Relaxed point defects in CaNi2Rh3 (P6/mmm)

Each is one defect in a periodic cell, named by the atoms that it adds and removes. Nearby atoms may have rearranged, and its site needn't be the most stable one. Unless it was free, the lattice is the bulk crystal's, which may come from another functional.

One Ca vacancy (Ca7Ni16Rh24, net moment 2.8 μB), relaxed in r2SCAN:
47
Lattice="-2.5958 4.496 -7.9489 2.5958 -4.496 -7.9489 -5.1916 -8.9921 0" pbc="T T T"
Rh -3.882 -6.75 -13.858
Rh -1.309 -2.242 -13.858
Ni -2.575 -7.481 -11.856
Ni -5.127 -5.957 -11.923
Ca -2.596 -4.496 -11.923
Ni -0.065 -3.035 -11.923
Ni -2.617 -1.511 -11.856
Ca 0 0 -11.944
Rh -5.191 -4.483 -9.989
Rh -0.001 -4.509 -9.989
Rh 1.292 -2.238 -10.028
Rh -1.292 2.238 -10.028
Rh -2.601 -9.011 -9.86
Rh -3.912 -6.739 -9.86
Rh -1.281 -6.734 -9.884
Rh -3.91 -2.258 -9.884
Rh -1.279 -2.253 -9.86
Rh -2.591 0.018 -9.86
Ni -2.622 -10.783 -7.949
Ni -2.574 -7.481 -7.949
Ni -5.458 -5.871 -7.949
Ni 0.186 -5.887 -7.949
Ca -2.596 -4.496 -7.949
Ni -5.378 -3.105 -7.949
Ni 0.267 -3.121 -7.949
Ni -2.618 -1.511 -7.949
Ca 0 0 -7.949
Ni -2.569 1.791 -7.949
Rh -2.601 -9.011 -6.038
Rh -3.912 -6.739 -6.038
Rh -1.281 -6.734 -6.014
Rh -3.91 -2.258 -6.014
Rh -1.279 -2.253 -6.038
Rh -2.591 0.018 -6.038
Rh -5.191 -4.483 -5.909
Rh -0.001 -4.509 -5.909
Rh 1.292 -2.238 -5.87
Rh -1.292 2.238 -5.87
Ni -2.575 -7.481 -4.042
Ni -5.127 -5.957 -3.974
Ca -2.596 -4.496 -3.974
Ni -0.065 -3.035 -3.974
Ni -2.617 -1.511 -4.042
Ca 0 0 -3.954
Rh -3.882 -6.75 -2.04
Rh -1.309 -2.242 -2.04
Ca -2.596 -4.496 0
